Relaxed structures: amorphous Si64Ta36 oxynitride with 34% N

A learned potential made each cell by melting and quenching, and set its density. DFT then relaxed only the atoms.

A cell of the glass (N18O34Si18Ta10), relaxed in r2SCAN:
80
Lattice="10.4211 0 0 0 10.4211 0 0 0 10.4211" pbc="T T T"
Si 7.711 4.075 0.066
O 0.539 4.26 0.117
N 3.154 3.938 0.205
N 7.132 0.879 0.776
Ta 5.172 0.641 1.011
N 1.058 9.29 1.011
O 9.547 7.757 1.099
Si 8.324 6.654 1.184
O 6.918 7.487 1.276
N 8.158 3.293 1.538
O 9.443 0.732 1.611
N 1.466 1.616 1.637
Si 2.829 4.901 1.565
Si 0.509 0.169 2.022
Si 8.11 1.647 2.03
O 4.099 5.791 2.051
N 1.502 5.951 2.065
O 5.435 9.537 2.157
O 4.117 1.613 2.331
Ta 1.186 7.961 2.522
O 8.422 5.817 2.557
Si 6.283 8.236 2.581
Si 2.633 2.168 2.774
O 2.597 3.814 2.82
O 2.995 8.042 3.041
Ta 8.462 4.112 3.439
Si 3.922 6.728 3.388
N 0.46 9.673 3.521
O 5.418 7.259 3.582
O 7.435 8.722 3.58
N 8.032 1.935 3.743
Ta 1.167 5.399 3.913
N 10.223 4.123 4.063
O 2.078 1.818 4.244
N 0.342 7.103 4.157
O 3.147 5.915 4.623
O 7.262 4.695 4.775
Si 7.239 8.669 5.23
Ta 10.185 8.825 5.239
N 8.467 9.876 5.522
Ta 8.008 1.333 5.629
O 3.783 0.777 5.667
O 5.757 9.278 5.676
Si 2.669 1.955 5.751
O 3.257 3.504 5.896
N 7.79 7.256 5.864
Si 7.123 5.749 6.046
O 6.199 1.384 6.071
Si 5.111 0.184 6.342
O 5.441 5.806 6.276
O 0.403 10.202 6.379
O 8.944 2.66 6.6
O 0.613 7.731 6.66
Ta 3.835 5.086 6.789
O 1.686 1.767 6.988
O 7.575 4.817 7.299
O 2.708 6.407 7.566
Si 8.833 3.872 7.732
O 4.678 10.322 7.877
O 7.818 0.701 8.041
N 10.215 4.697 8.04
Si 1.529 7.533 7.975
Ta 0.888 0.308 8.126
O 4.418 4.166 8.314
N 2.183 9.137 8.386
Si 3.475 10.129 8.949
O 8.169 3.122 9.187
O 2.51 1.048 9.261
N 0.016 1.739 9.32
N 9.788 9.673 9.266
N 0.608 7.054 9.409
Si 10.211 5.445 9.509
Ta 8.595 0.841 9.608
Si 4.679 3.635 9.878
O 4.893 2.035 10.062
Ta 1.406 2.603 10.309
N 8.595 5.575 10.31
Si 0.035 8.475 10.279
O 4.253 9.819 10.326
O 6.078 4.327 10.39

A cell of the glass (N18O34Si18Ta10), relaxed in r2SCAN:
80
Lattice="10.4211 0 0 0 10.4211 0 0 0 10.4211" pbc="T T T"
N 2.78 3.496 0.152
O 6.871 2.463 0.294
N 7.834 5.348 0.631
Ta 4.86 10.376 0.651
O 8.209 7.996 0.875
Si 9.762 0.015 1.008
Ta 6.375 4.254 1.005
O 3.067 0.439 1.083
O 0.559 1.057 1.209
N 4.904 8.59 1.179
O 8.395 0.746 1.405
N 2.005 5.223 1.736
Si 7.236 1.732 1.796
Si 3.049 3.806 1.827
O 5.879 0.799 2.05
Si 1.914 1.006 2.094
O 10.389 6.814 2.107
N 4.686 4.271 2.238
Si 9.158 7.843 2.2
O 9.882 9.294 2.163
N 7.412 3.102 2.719
N 2.455 2.489 2.787
Si 1.401 6.442 2.801
N 2.527 7.787 2.893
Ta 4.463 8.004 2.898
O 1.631 0.032 3.355
O 8.189 7.357 3.405
N 5.467 6.433 3.707
Si 4.897 4.768 3.871
O 6.162 8.856 3.962
O 3.906 9.579 3.985
Si 2.245 9.125 4.064
Si 6.824 7.373 4.278
Si 7.307 3.022 4.444
O 1.099 6.128 4.382
Si 2.808 2.572 4.472
O 6.986 1.386 4.686
N 3.458 4.178 4.781
Ta 5.445 0.283 4.88
N 6.005 3.983 4.903
N 4.143 1.644 5.066
O 1.582 2.152 5.474
N 1.764 8.598 5.509
O 8.432 3.502 5.562
Si 0.94 7.185 5.672
O 7.175 7.089 5.847
O 9.744 7.512 5.765
Ta 4.624 3.566 6.316
O 5.747 9.839 6.49
Si 8.547 7.173 6.758
O 5.014 5.315 7.084
O 1.185 6.355 7.104
Ta 0.864 1.66 7.19
O 5.623 2.077 7.155
Si 8.739 3.862 7.157
O 10.293 0.03 7.349
N 10.147 3.008 7.525
N 8.971 5.618 7.584
O 3.445 3.445 7.894
N 8.23 8.512 7.866
O 4.414 7.95 8.021
Ta 6.118 8.823 8.124
O 7.984 0.734 8.227
O 7.553 3.375 8.198
Si 0.171 5.956 8.304
Si 9.103 9.952 8.335
O 2.051 1.529 8.688
Ta 6.528 1.814 8.735
Ta 4.718 6.164 8.711
N 6.442 7.025 9.093
Si 3.213 2.545 9.238
O 10.077 7.094 9.349
O 0.832 4.899 9.352
N 5.976 10.162 9.448
O 4.605 1.763 9.634
O 3.088 6.143 9.737
O 5.38 4.648 9.893
Ta 8.199 6.769 9.885
O 9.659 9.961 9.877
Si 2.061 5.056 10.401

A cell of the glass (N18O34Si18Ta10), relaxed in r2SCAN:
80
Lattice="10.4211 0 0 0 10.4211 0 0 0 10.4211" pbc="T T T"
N 5.505 0.111 0.068
Si 4.913 8.898 0.499
O 9.046 0.759 0.694
Si 8.072 4.838 0.686
Si 1.872 8.323 0.761
O 1.049 9.711 0.765
Ta 7.223 1.581 0.859
Ta 3.309 3.87 0.879
Si 7.8 7.986 0.871
O 1.037 1.921 1.172
O 6.214 8.174 1.232
N 7.555 3.301 1.339
N 8.532 6.437 1.257
N 3.47 8.451 1.413
O 3.742 5.491 1.638
N 1.146 7.248 1.831
N 9.018 8.743 1.907
Si 9.876 7.245 2.184
Si 9.13 10.417 2.172
N 3.165 2.743 2.41
N 7.545 0.566 2.683
Ta 3.063 7.022 2.918
Ta 1.073 2.194 2.987
O 10.241 0.697 3.158
O 0.183 3.862 3.207
O 4.934 0.925 3.615
O 2.019 5.568 3.73
O 4.877 7.332 3.681
N 9.833 6.699 3.838
Si 3.849 2.172 3.871
Si 0.45 5.282 4.072
Ta 6.581 0.238 4.274
O 2.341 8.011 4.435
N 2.321 1.789 4.552
N 7.473 8.68 4.652
O 4.736 3.179 4.816
Si 5.871 7.928 4.835
Si 9.097 7.737 5.1
O 5.09 9.374 5.307
O 6.847 1.702 5.434
O 6.974 4.394 5.468
O 0.249 4.809 5.595
Si 6.031 3.104 5.8
O 5.911 6.797 5.995
Si 1.798 7.894 5.967
N 0.059 8.594 5.987
O 8.502 6.612 6.117
Si 2.125 1.768 6.275
Si 7.153 5.775 6.324
O 0.699 0.911 6.463
Si 4.234 9.944 6.708
O 2.041 3.352 6.801
Si 1.276 4.832 6.848
N 2.054 6.39 6.836
N 3.57 1.065 6.928
N 3.048 8.707 6.975
Si 10.27 10.025 7.027
O 8.623 10.206 7.274
O 5.632 3.129 7.398
O 7.03 5.35 7.849
N 5.581 10.156 7.78
O 0.415 4.826 8.211
Ta 3.198 7.31 8.38
O 4.184 5.606 8.598
O 0.386 9.949 8.566
Ta 7.253 10.156 8.652
Ta 5.637 4.505 8.865
Ta 4.486 1.267 9.049
O 0.242 2.366 9.146
O 7.339 1.527 9.29
Si 0.308 3.933 9.537
O 4.556 8.158 9.453
N 2.805 0.871 9.624
O 1.903 7.653 9.653
O 7.824 8.677 9.76
Ta 0.948 0.756 9.951
N 4.668 3.09 10
O 9.408 4.398 10.298
O 6.667 5.17 10.297
O 1.69 4.221 10.409

A cell of the glass (N18O36Si19Ta10), relaxed in r2SCAN:
83
Lattice="10.5517 0 0 0 10.5517 0 0 0 10.5517" pbc="T T T"
O 5.229 1.05 0.147
Si 8.503 9.306 0.204
Si 3.642 1.629 0.342
Si 0.331 7.733 0.391
O 7.694 0.077 0.71
N 2.562 0.263 0.683
Si 6.759 1.401 0.715
N 10.19 9.287 0.689
O 0.025 1.465 0.857
O 7.928 7.951 0.869
N 1.817 7.687 1.279
Ta 3.506 8.99 1.274
Ta 8.013 6.076 1.514
O 10.168 6.552 1.473
Ta 0.856 0.03 1.686
N 3.663 2.493 1.852
O 4.632 7.71 2.043
O 1.814 5.001 2.093
N 6.609 2.166 2.238
O 8.412 4.335 2.277
Si 1.115 6.429 2.318
O 4.732 10.4 2.35
Ta 3.102 3.871 3.048
O 2.46 9.484 2.962
Si 7.933 3.014 3.147
N 6.717 6.331 3.078
Ta 5.146 1.387 3.274
O 4.156 5.458 3.281
Si 5.08 6.791 3.296
N 8.992 1.864 3.48
N 0.607 0.326 3.687
O 0.784 6.649 3.889
O 1.694 3.25 4.177
Si 2.023 10.193 4.354
N 4.387 3.008 4.494
Si 7.352 5.599 4.51
O 8.91 6.014 4.489
Si 9.823 1.045 4.602
N 7.213 3.838 4.564
O 6.246 0.636 4.697
O 4.793 7.655 4.669
O 3.193 0.723 4.887
Si 10.389 6.136 5.148
O 1.801 9.119 5.518
N 8.954 10.463 5.624
Si 1.02 3.273 5.684
Si 7.241 10.416 5.745
O 10.529 2.025 5.769
Si 3.592 2.108 5.758
N 6.299 5.939 5.891
O 6.784 8.832 5.886
N 0.486 4.831 6.035
Si 5.7 7.609 6.045
Ta 5.989 3.864 6.054
O 10.235 7.124 6.419
N 2.344 2.778 6.719
N 4.929 2.219 6.788
Si 1.687 8.864 7.112
O 7.286 0.572 7.274
O 4.914 7.951 7.449
O 1.912 7.32 7.526
O 0.32 9.607 7.625
Ta 9.168 10.406 7.727
N 6.78 3.553 7.794
Ta 0.52 5.987 7.843
O 2.896 9.658 7.84
O 9.251 5.258 8.257
Si 2.379 3.111 8.433
Si 4.311 9.14 8.427
O 5.212 10.473 8.407
Ta 5.599 1.795 8.526
O 1.801 4.663 8.503
O 9.548 1.282 8.846
O 8.436 9.291 9.099
Ta 8.027 4.229 9.218
O 1.255 2.303 9.283
N 3.779 2.486 9.317
O 0.19 7.093 9.499
Si 10.375 2.165 9.947
O 7.115 2.332 9.959
O 4.114 8.726 10.016
O 9.528 3.486 10.183
N 7.283 5.393 10.506

A cell of the glass (N18O34Si18Ta10), relaxed in r2SCAN:
80
Lattice="10.4211 0 0 0 10.4211 0 0 0 10.4211" pbc="T T T"
O 7.749 9.379 0.295
Ta 4.093 6.225 0.421
Si 1.327 8.799 0.509
N 3.044 8.275 0.659
N 2.468 5.253 0.875
O 0.124 7.78 0.926
N 5.726 7.503 0.989
Si 5.374 1.327 1.305
Ta 9 2.36 1.545
O 8.103 6.652 1.517
O 4.415 0.101 1.747
O 6.937 0.993 1.732
O 10.184 5.237 1.651
N 1.634 10.024 1.767
Si 7.898 10.051 1.76
Si 9.66 6.783 1.924
N 9.36 0.498 1.987
N 0.513 2.478 1.963
O 4.816 5.273 1.994
Si 3.265 9.414 1.971
Ta 1.408 4.428 2.131
O 4.964 2.603 2.174
Si 6.826 7.354 2.307
Si 0.58 0.751 2.501
O 7.983 3.257 2.855
Si 4.65 3.973 2.934
N 7.472 8.889 2.86
O 3.603 8.622 3.327
O 3.069 3.806 3.475
N 9.724 7.266 3.553
O 1.345 5.526 3.713
N 6.682 6.849 3.977
O 0.67 0.637 4.12
N 5.761 4.206 4.225
Si 7.301 3.435 4.34
Ta 8.137 8.203 4.641
O 4.078 6.407 4.743
Si 3.299 7.857 4.721
Si 0.387 6.787 4.811
Si 5.649 5.84 4.881
O 1.719 7.729 4.945
O 8.387 4.385 5.138
O 7.388 2.057 5.156
Ta 2.097 4.256 5.319
O 8.129 10.028 5.327
O 2.872 0.863 5.421
Si 1.253 1.112 5.575
N 0.874 2.81 5.687
O 9.648 7.532 5.884
O 3.833 8.792 5.918
N 0.662 5.442 5.958
Si 7.191 0.718 6.091
N 5.562 0.411 6.283
Si 3.961 10.39 6.259
O 7.223 7.824 6.369
Ta 9.69 4.204 6.472
O 5.891 5.555 6.489
O 0.722 0.169 6.81
N 3.221 4.349 6.814
Ta 8.486 7.373 7.633
Ta 4.822 4.539 7.734
O 8.963 5.534 7.663
N 7.499 0.957 7.813
O 5.385 2.818 7.833
O 9.406 2.87 7.763
N 3.639 0.144 7.93
O 9.594 8.796 8.133
Si 0.294 9.97 8.278
Ta 5.489 0.826 8.393
Si 8.757 1.712 8.688
O 3.785 7.102 8.813
O 9.977 0.732 9.1
O 7.278 7.435 9.088
Ta 3.533 8.902 9.077
N 1.473 9.298 9.306
N 5.412 9.448 9.415
O 4.811 4.985 9.603
O 5.323 1.655 10.168
O 8.437 2.436 10.155
Si 6.529 8.41 10.169

A cell of the glass (N17O36Si17Ta11), relaxed in r2SCAN:
81
Lattice="10.457 0 0 0 10.457 0 0 0 10.457" pbc="T T T"
O 4.378 9.683 0.044
Si 7.377 4.988 0.353
N 3.49 4.236 0.465
Si 2.084 7.175 0.633
Si 7.714 1.912 0.682
O 0.811 6.128 0.662
O 3.557 1.767 0.834
O 7.162 3.423 0.783
Ta 0.061 0.335 0.893
O 6.495 0.872 1.069
O 5.351 7.719 1.283
Ta 4.724 0.501 1.481
N 9.155 1.625 1.593
O 7.641 5.863 1.67
N 2.674 7.709 2.175
Ta 3.576 3.451 2.283
O 1.114 10.029 2.325
N 1.817 3.076 2.596
Si 4.363 7.995 2.559
O 4.427 9.619 2.815
O 8.97 4.075 2.862
O 4.733 1.997 3.046
Si 8.919 2.46 3.09
Si 1.528 8.658 3.072
Si 7.797 5.198 3.159
O 0.18 7.792 3.24
O 7.425 2.004 3.406
O 3.82 4.805 3.619
O 4.931 7.137 3.784
N 6.421 4.628 3.907
O 8.544 6.359 4.014
Ta 1.057 3.644 4.273
Si 5.118 5.589 4.326
Si 10.057 6.765 4.345
N 9.995 2.338 4.426
O 0.576 5.5 4.499
O 2.135 9.004 4.552
Ta 5.996 2.17 4.699
N 5.918 0.435 5.142
N 1.974 3.129 5.749
O 9.883 7.601 5.731
O 7.297 8.535 5.792
O 7.576 2.527 5.917
N 5.053 5.798 6.059
O 3.13 0.759 6.236
Si 6.167 9.662 6.219
Ta 9.333 2.511 6.284
N 4.783 3.012 6.253
Ta 2.752 9.405 6.267
N 4.66 8.834 6.452
Si 8.5 7.78 6.551
Si 3.207 2.386 6.661
Si 5.294 4.403 7.071
O 2.631 7.469 7.071
O 9.37 4.167 7.25
O 7.983 6.408 7.194
N 9.595 0.954 7.291
Ta 4.395 7.129 7.366
O 1.384 9.588 7.625
O 6.726 10.239 7.654
O 6.744 4.287 7.824
O 8.991 8.713 7.799
Si 8.193 5.018 7.985
N 2.956 2.514 8.319
O 4.336 5.095 8.317
Ta 8.413 0.16 8.454
O 0.176 6.729 8.726
Ta 0.313 8.63 8.832
O 5.505 7.797 8.881
O 0.8 4.151 9.508
O 7.981 1.622 9.577
N 8.669 5.204 9.665
Si 10.433 5.497 9.81
Ta 2.206 2.862 9.909
N 9.584 9.764 9.929
Si 4.329 5.319 9.984
N 3.489 6.864 10.107
N 1.137 1.312 10.322
O 5.917 5.431 10.265
Si 4.736 8.099 10.273
O 1.445 8.514 10.362
